Relaxed structures from a DFT study of randomly placed Si vacancies in YSi (Cmcm); 6.2 per 100 lattice sites, or 12% of the Si sites

They can include metastable forms, forms that only their symmetry keeps from distorting, and reference structures, such as a clean host or a free molecule. Many lattices were held, and may come from another functional. Learned potentials proposed many of the starting structures, and made any amorphous part.

A periodic cell (84 Si and 96 Y atoms), relaxed in PBEsol with the lattice free:
180
Lattice="-14.505 5.2322 -0.0058 -4.1454 -10.4548 -11.633 -4.1406 -10.4666 11.6427" pbc="T T T"
Y -8.361 -9.012 -10.656
Si -16.589 -6.021 -10.671
Y -8.372 -11.888 -8.684
Si -10.396 -9.691 -8.664
Si -6.249 -9.665 -8.688
Y -18.669 -6.702 -8.72
Y -14.502 -6.722 -8.738
Y -10.394 -6.729 -8.742
Si -16.571 -4.434 -8.729
Si -6.245 -11.236 -6.784
Y -16.536 -8.986 -6.789
Y -12.487 -9.002 -6.767
Y -8.335 -8.97 -6.777
Y -4.125 -8.983 -6.784
Si -16.558 -6.011 -6.789
Si -12.438 -5.999 -6.849
Si -8.316 -6.007 -6.823
Si -4.129 -6.012 -6.805
Y -14.453 -3.746 -6.812
Y -10.413 -3.747 -6.847
Y -6.267 -14.209 -6.742
Si -10.43 -11.239 -6.736
Si -6.217 -9.663 -4.886
Y -18.64 -6.686 -4.855
Y -6.228 -6.684 -4.887
Si -16.507 -4.425 -4.852
Si -8.358 -4.428 -4.888
Si -4.123 -4.433 -4.883
Y -16.513 -1.461 -4.91
Y -12.472 -1.388 -4.893
Si -8.292 -14.908 -4.787
Y -12.498 -11.94 -4.815
Y -8.309 -11.926 -4.841
Y -16.51 -11.847 -4.838
Si -10.394 -9.657 -4.808
Si -18.639 -9.65 -4.844
Si -14.513 -9.614 -4.808
Y -14.432 -6.659 -4.846
Y -10.421 -6.657 -4.847
Si -6.214 -11.221 -2.95
Si -8.289 -5.973 -2.971
Si -4.091 -6.023 -2.965
Y -6.251 -3.749 -2.962
Si -10.416 -0.756 -2.962
Si -8.285 -16.491 -2.857
Y -18.609 -14.203 -2.881
Y -14.547 -14.205 -2.89
Y -10.377 -14.209 -2.888
Y -6.209 -14.21 -2.888
Si -18.613 -11.24 -2.907
Si -14.501 -11.181 -2.89
Si -10.379 -11.248 -2.892
Y -12.448 -8.953 -2.883
Y -8.288 -8.965 -2.923
Y -4.127 -8.966 -2.941
Y -16.546 -8.946 -2.892
Si -16.557 -5.998 -2.909
Y -2.007 -3.862 -2.906
Y -14.429 -3.8 -2.852
Y -10.393 -3.714 -2.919
Y -12.494 1.466 -2.944
Si -12.399 -5.99 -2.825
Si -6.199 -9.663 -1.061
Si -4.185 -4.441 -1.054
Y -14.524 -17.187 -0.976
Y -10.376 -17.181 -0.955
Si -20.732 -14.895 -0.965
Si -16.579 -14.917 -0.95
Si -12.451 -14.908 -0.966
Si -8.289 -14.907 -0.953
Y -20.703 -11.935 -0.97
Y -16.529 -11.932 -0.997
Y -12.464 -11.926 -0.981
Y -8.246 -11.923 -0.99
Si -18.629 -9.664 -0.974
Si -14.495 -9.663 -0.966
Si -10.347 -9.671 -0.953
Y -18.678 -6.684 -1.013
Y -6.208 -6.704 -1.026
Si -16.573 -4.424 -0.976
Y -8.316 -1.388 -1.043
Si -6.276 0.776 -1.034
Y -14.484 -6.703 -0.927
Y -10.268 -6.67 -0.944
Si -12.354 -4.445 -0.915
Y -16.63 -1.472 -0.919
Y -12.409 -1.456 -0.915
Y -4.202 -1.49 -0.934
Si -14.502 0.771 -0.89
Y -14.567 3.741 -0.94
Y -6.215 -3.845 0.95
Y -8.316 -19.462 0.993
Si -16.59 -16.51 0.959
Si -12.447 -16.495 0.972
Si -8.283 -16.488 0.977
Y -14.509 -14.265 0.967
Y -6.206 -14.268 0.961
Y -18.648 -14.213 0.96
Y -10.366 -14.213 0.974
Si -18.592 -11.253 0.954
Si -10.349 -11.264 0.969
Y -4.205 -9.058 0.956
Y -16.524 -9.009 0.965
Y -12.456 -9.021 0.982
Y -8.204 -9.023 0.96
Si -8.198 -6.065 1.039
Si -16.625 -6.032 0.963
Si -12.388 -6.039 0.974
Y -10.25 -3.757 1.003
Y -2.166 -3.76 0.967
Y -14.497 -3.747 0.972
Si -14.549 -0.795 1.013
Si -10.306 -0.795 0.998
Si -2.151 -0.786 1.011
Y -8.274 1.439 1.003
Y -12.432 1.452 1.017
Y -10.368 -17.162 2.924
Si -16.581 -14.935 2.874
Si -12.45 -14.905 2.906
Si -8.283 -14.913 2.9
Y -20.701 -11.931 2.9
Y -16.532 -11.935 2.916
Y -12.459 -11.927 2.932
Y -8.247 -11.927 2.925
Si -18.632 -9.66 2.857
Si -14.497 -9.69 2.945
Si -10.337 -9.694 2.9
Si -6.194 -9.666 2.941
Y -18.666 -6.687 2.922
Y -14.493 -6.704 2.881
Y -10.332 -6.734 2.912
Si -12.396 -4.474 2.875
Si -16.585 -4.426 2.913
Y -12.389 -1.486 2.912
Y -8.253 -1.505 2.899
Si -14.561 0.798 2.945
Si -10.353 0.754 2.886
Y -6.134 -6.711 2.954
Si -8.217 -4.484 2.954
Y -16.615 -1.48 2.961
Y -10.361 -14.214 4.842
Y -6.196 -14.201 4.813
Si -10.344 -11.261 4.836
Si -18.621 -11.228 4.792
Si -14.522 -11.225 4.84
Y -16.57 -8.952 4.817
Si -16.565 -6.002 4.849
Si -12.424 -6.024 4.795
Y -14.45 -3.761 4.828
Y -10.382 -3.844 4.834
Si -6.208 -11.223 4.854
Y -12.441 -8.986 4.857
Y -8.252 -8.985 4.859
Y -4.151 -8.975 4.873
Si -8.269 -6.043 4.898
Si -4.12 -6 4.932
Y -6.183 -3.772 4.889
Si -14.469 -0.781 4.858
Si -18.64 -9.656 6.71
Y -12.461 -11.929 6.773
Y -8.253 -11.94 6.761
Si -10.347 -9.666 6.755
Si -6.214 -9.693 6.789
Si -14.534 -9.646 6.798
Y -18.668 -6.697 6.763
Y -14.465 -6.671 6.806
Y -10.411 -6.685 6.794
Y -6.198 -6.726 6.835
Si -8.322 -4.454 6.805
Si -16.531 -4.431 6.8
Y -16.563 -1.472 6.819
Si -10.332 -11.247 8.693
Y -12.442 -8.976 8.662
Y -8.258 -9.025 8.738
Si -16.617 -6.027 8.732
Si -8.302 -6.029 8.739
Y -4.196 -9.025 8.766
Si -12.451 -6 8.769
Y -14.515 -6.684 10.645
Si -6.254 -9.713 10.738

A periodic cell (84 Si and 96 Y atoms), relaxed in PBEsol with the lattice free:
180
Lattice="-0.0018 0.008 15.4842 -14.5231 5.2231 0.0047 -6.2248 -15.671 -0.0078" pbc="T T T"
Si -14.444 -11.24 0.894
Y -16.534 -8.986 0.922
Y -12.43 -8.961 0.933
Si -12.467 -6.016 0.947
Y -6.222 -14.208 0.961
Si -6.268 -11.235 1.002
Y -8.369 -8.976 0.987
Y -4.117 -8.961 0.999
Si -16.594 -6.014 1.017
Si -8.285 -6.006 1.006
Si -4.099 -5.995 1.028
Y -14.564 -3.764 0.97
Y -10.385 -3.766 0.967
Y -6.202 -3.768 1.019
Y -2.019 -3.782 1.034
Si -6.283 -0.803 0.969
Si -2.086 -0.815 0.975
Y -12.436 1.396 0.962
Y -4.153 1.435 0.96
Y -8.356 1.45 0.958
Si -12.415 4.395 0.97
Si -8.315 -14.876 2.901
Y -16.518 -11.891 2.9
Y -12.477 -11.895 2.929
Y -8.375 -11.909 2.899
Si -18.61 -9.665 2.9
Si -10.454 -9.651 2.94
Si -6.248 -9.658 2.914
Y -18.661 -6.708 2.911
Y -14.523 -6.658 2.909
Y -10.402 -6.691 2.882
Y -6.209 -6.696 2.929
Si -16.584 -4.451 2.936
Si -12.472 -4.404 2.893
Si -8.307 -4.425 2.925
Si -4.124 -4.445 2.936
Y -16.554 -1.472 2.948
Y -8.333 -1.461 2.94
Y -4.161 -1.479 2.886
Si -6.241 0.79 2.865
Y -14.51 3.752 2.915
Y -12.425 -1.452 2.965
Si -14.487 0.785 2.967
Si -10.377 0.811 2.974
Y -6.235 -14.208 4.828
Si -6.249 -11.237 4.811
Y -8.339 -8.961 4.814
Y -4.149 -8.977 4.83
Si -12.463 -5.988 4.844
Si -8.318 -5.985 4.833
Y -14.512 -3.726 4.841
Y -10.389 -3.726 4.823
Y -6.225 -3.737 4.835
Si -6.236 -0.776 4.775
Si -2.106 -0.786 4.845
Y -8.265 1.501 4.836
Y -4.203 1.471 4.803
Si -14.501 -11.2 4.899
Si -10.409 -11.209 4.854
Y -16.565 -8.98 4.887
Y -12.478 -8.963 4.883
Si -16.586 -6.013 4.872
Si -4.132 -6.007 4.864
Y -2.057 -3.74 4.853
Si -14.495 -0.759 4.882
Si -10.353 -0.745 4.894
Y -12.419 1.503 4.894
Si -12.425 4.447 4.855
Y -8.326 -11.924 6.749
Si -6.245 -9.671 6.718
Y -6.241 -6.69 6.742
Si -8.315 -4.418 6.742
Y -4.242 -1.455 6.748
Si -8.386 -14.88 6.763
Y -16.562 -11.912 6.813
Y -12.457 -11.881 6.814
Si -18.677 -9.655 6.773
Si -14.515 -9.65 6.819
Si -10.385 -9.643 6.785
Y -18.682 -6.705 6.759
Y -14.511 -6.683 6.785
Y -10.389 -6.676 6.779
Si -16.598 -4.44 6.774
Si -12.442 -4.416 6.788
Si -4.153 -4.432 6.767
Y -16.587 -1.47 6.779
Y -12.422 -1.451 6.799
Y -8.212 -1.44 6.751
Si -14.51 0.798 6.816
Si -10.283 0.812 6.835
Y -14.546 3.773 6.8
Y -6.265 -14.208 8.694
Si -10.353 -11.225 8.682
Si -6.233 -11.231 8.652
Y -16.603 -8.968 8.712
Y -8.286 -8.956 8.682
Y -4.176 -8.973 8.67
Y -12.428 -8.948 8.737
Si -16.61 -6.006 8.688
Si -12.436 -5.989 8.736
Si -8.306 -5.984 8.669
Si -4.173 -6.013 8.668
Y -6.243 -3.766 8.686
Y -14.525 -3.745 8.732
Y -10.361 -3.72 8.715
Y -2.101 -3.746 8.711
Si -14.52 -0.774 8.716
Si -10.292 -0.769 8.715
Si -2.166 -0.786 8.7
Y -12.42 1.48 8.721
Y -4.254 1.473 8.697
Si -12.452 4.438 8.718
Si -14.506 -11.209 8.754
Y -8.162 1.477 8.751
Si -8.381 -14.883 10.617
Y -16.58 -11.909 10.636
Y -12.405 -11.872 10.629
Y -8.282 -11.94 10.574
Si -18.695 -9.657 10.638
Si -10.323 -9.664 10.624
Si -6.24 -9.684 10.573
Y -18.713 -6.696 10.6
Y -6.266 -6.717 10.603
Si -16.636 -4.449 10.623
Si -8.297 -4.435 10.588
Si -4.188 -4.45 10.604
Y -16.635 -1.483 10.63
Y -12.435 -1.462 10.648
Si -14.531 0.794 10.612
Si -10.296 0.797 10.61
Y -14.554 3.757 10.619
Si -14.5 -9.638 10.665
Y -14.534 -6.682 10.666
Y -10.322 -6.68 10.657
Si -12.44 -4.414 10.671
Y -8.217 -1.479 10.657
Y -4.251 -1.469 10.655
Si -10.289 -11.251 12.527
Si -14.475 -11.23 12.548
Y -4.218 -8.982 12.537
Si -16.675 -5.995 12.54
Si -4.21 -6.013 12.518
Y -6.274 -3.791 12.532
Y -2.118 -3.752 12.509
Si -14.555 -0.775 12.548
Si -10.357 -0.785 12.541
Y -12.447 1.477 12.544
Y -6.249 -14.26 12.57
Y -8.249 -9.082 12.566
Y -16.605 -8.962 12.588
Y -12.353 -8.968 12.571
Si -12.413 -6.004 12.593
Y -10.315 -3.759 12.602
Y -14.585 -3.743 12.575
Si -6.226 -0.816 12.636
Si -2.113 -0.812 12.563
Y -8.257 1.466 12.568
Y -4.182 1.459 12.604
Si -12.454 4.437 12.575
Y -12.471 -1.472 14.439
Si -10.382 0.773 14.447
Si -8.312 -14.894 14.504
Y -16.567 -11.935 14.493
Y -12.372 -11.924 14.458
Y -8.299 -11.95 14.521
Si -18.669 -9.657 14.52
Si -14.452 -9.665 14.47
Y -14.571 -6.672 14.507
Y -10.317 -6.64 14.544
Si -12.483 -4.411 14.506
Y -8.318 -1.487 14.489
Y -4.162 -1.458 14.529
Y -16.672 -1.365 14.452
Si -14.573 0.79 14.454
Si -6.234 0.774 14.537
Y -14.532 3.733 14.52
Si -6.236 -9.665 14.591
Y -18.674 -6.673 14.576
Y -6.199 -6.703 14.57
Si -8.254 -4.436 14.583

A periodic cell (84 Si and 96 Y atoms), relaxed in PBEsol with the lattice free:
180
Lattice="0.0019 10.4725 -11.6119 0.0011 -10.4565 -11.5971 -16.5882 -0.0007 0.0025" pbc="T T T"
Si -14.485 -0.762 -22.215
Si -2.128 -0.77 -22.209
Y -8.27 -1.463 -20.299
Y -4.176 -1.46 -20.272
Y -0.013 -1.462 -20.299
Y -12.406 -1.449 -20.286
Si -14.51 0.8 -20.275
Si -10.343 0.763 -20.293
Si -6.213 0.78 -20.302
Si -2.093 0.781 -20.268
Y -14.5 -3.738 -18.366
Y -10.29 -3.743 -18.352
Y -6.285 -3.738 -18.365
Y -2.096 -3.747 -18.372
Si -14.505 -0.784 -18.361
Si -10.332 -0.769 -18.387
Si -6.228 -0.728 -18.371
Y -12.41 1.487 -18.38
Y -8.274 1.514 -18.381
Y -4.184 1.501 -18.356
Y -0.003 1.479 -18.35
Si -2.097 -0.785 -18.324
Y -10.384 3.821 -16.453
Si -12.416 -4.437 -16.429
Si -8.272 -4.438 -16.359
Si -4.174 -4.429 -16.444
Si -0.006 -4.423 -16.444
Y -12.4 -1.464 -16.44
Y -8.259 -1.451 -16.446
Y -4.198 -1.457 -16.449
Y -0.004 -1.453 -16.413
Si -14.494 0.791 -16.424
Si -10.339 0.8 -16.442
Si -6.24 0.811 -16.436
Si -2.097 0.807 -16.406
Y -14.444 3.762 -16.447
Y -6.283 3.785 -16.421
Y -2.068 3.771 -16.413
Si -16.512 6.021 -16.412
Si -4.187 6.022 -16.43
Si -12.431 -6.002 -14.508
Si -8.277 -5.993 -14.476
Si -4.146 -6.025 -14.517
Si -0.017 -6.019 -14.517
Y -6.222 -3.781 -14.476
Y -14.509 -3.746 -14.512
Y -10.339 -3.726 -14.483
Y -2.091 -3.74 -14.515
Si -14.484 -0.78 -14.498
Si -10.3 -0.757 -14.541
Si -2.131 -0.775 -14.492
Y -16.571 1.481 -14.487
Y -12.377 1.482 -14.522
Y -8.3 1.48 -14.518
Y -4.234 1.457 -14.474
Si -16.536 4.438 -14.487
Si -12.409 4.363 -14.502
Si -4.175 4.426 -14.496
Si -8.359 4.452 -14.485
Y -14.34 6.608 -14.495
Y -6.295 6.648 -14.497
Y -2.061 6.713 -14.491
Y -10.507 6.767 -14.501
Si -8.406 6.071 -12.663
Y -8.224 9.018 -12.69
Y -14.533 -6.714 -12.584
Y -10.36 -6.715 -12.586
Y -6.193 -6.718 -12.57
Y -2.078 -6.665 -12.577
Si -12.441 -4.432 -12.577
Si -4.139 -4.426 -12.558
Si -0.008 -4.426 -12.577
Y -16.584 -1.457 -12.579
Y -12.363 -1.44 -12.575
Si -14.446 0.799 -12.567
Si -2.092 0.806 -12.574
Y -6.312 3.75 -12.591
Y -2.08 3.779 -12.568
Y -10.398 3.861 -12.576
Si -16.499 6.042 -12.577
Si -4.198 6.034 -12.588
Y -4.207 9.015 -12.6
Y -12.425 9.093 -12.604
Si -8.28 -4.444 -12.53
Y -4.203 -1.459 -12.544
Y -8.329 -1.445 -12.497
Si -6.298 0.775 -12.501
Y -14.419 3.764 -12.533
Y -0.007 9.01 -12.535
Y -8.263 -9.07 -10.674
Si -12.447 -6.022 -10.674
Si -8.29 -6.043 -10.663
Si -14.485 -0.782 -10.651
Si -2.082 -0.774 -10.659
Y -16.575 1.485 -10.661
Y -6.322 6.658 -10.689
Y -2.087 6.724 -10.671
Y -12.409 -9.008 -10.65
Y -4.164 -9.003 -10.587
Y -0.032 -8.993 -10.576
Si -4.13 -6.02 -10.621
Si -0.007 -6.014 -10.633
Y -14.509 -3.753 -10.643
Y -10.371 -3.755 -10.632
Y -6.219 -3.754 -10.623
Y -2.069 -3.747 -10.632
Si -10.37 -0.804 -10.559
Si -6.244 -0.776 -10.599
Y -8.363 1.4 -10.57
Y -12.357 1.484 -10.592
Y -4.188 1.491 -10.638
Si -4.233 4.445 -10.642
Si -16.56 4.455 -10.641
Y -14.42 6.723 -10.635
Y -10.345 6.731 -10.614
Si -12.342 4.452 -10.531
Y -14.507 -6.71 -8.697
Y -10.361 -6.74 -8.733
Y -6.232 -6.706 -8.7
Y -2.07 -6.708 -8.683
Si -12.429 -4.47 -8.723
Si -8.31 -4.475 -8.714
Si -16.572 -4.433 -8.687
Si -4.146 -4.437 -8.681
Y -16.573 -1.468 -8.721
Y -12.434 -1.495 -8.671
Y -8.316 -1.514 -8.652
Y -4.143 -1.479 -8.712
Si -14.494 0.799 -8.748
Si -6.24 0.789 -8.707
Si -2.074 0.796 -8.733
Y -14.478 3.779 -8.709
Y -10.23 3.788 -8.688
Y -6.351 3.802 -8.716
Y -2.091 3.785 -8.734
Si -16.573 6.037 -8.721
Si -12.389 6.028 -8.659
Si -4.2 6.028 -8.726
Si -8.313 6.108 -8.72
Si -10.37 0.726 -8.645
Si -12.429 -6.002 -6.833
Si -8.314 -6 -6.818
Si -4.157 -6.008 -6.753
Y -10.375 -3.772 -6.751
Y -6.267 -3.768 -6.753
Si -14.515 -0.755 -6.796
Si -6.214 -0.773 -6.795
Si -2.065 -0.795 -6.803
Y -8.28 1.43 -6.787
Y -16.584 1.489 -6.801
Y -12.442 1.498 -6.774
Y -4.157 1.484 -6.8
Si -4.218 4.447 -6.803
Si -0.001 4.463 -6.791
Si -16.568 -6.022 -6.748
Y -14.46 -3.758 -6.749
Y -2.058 -3.764 -6.741
Si -10.379 -0.811 -6.711
Si -12.365 4.456 -6.745
Y -16.549 -1.481 -4.855
Y -4.171 -1.482 -4.854
Si -14.532 0.804 -4.888
Si -10.365 0.819 -4.856
Si -6.205 0.78 -4.901
Si -2.069 0.768 -4.874
Y -6.252 3.771 -4.852
Y -2.088 3.759 -4.863
Y -12.491 -1.389 -4.808
Y -8.266 -1.422 -4.843
Y -14.513 3.767 -4.843
Y -10.314 3.778 -4.824
Y -16.578 1.452 -2.953
Y -4.157 1.46 -2.971
Si -2.074 -0.791 -2.942
Si -10.349 -0.73 -2.924
Y -12.485 1.479 -2.907
Y -8.23 1.476 -2.928
Si -10.348 0.79 -1.036
Si -6.149 0.82 -0.994
Si -14.573 0.779 -0.916
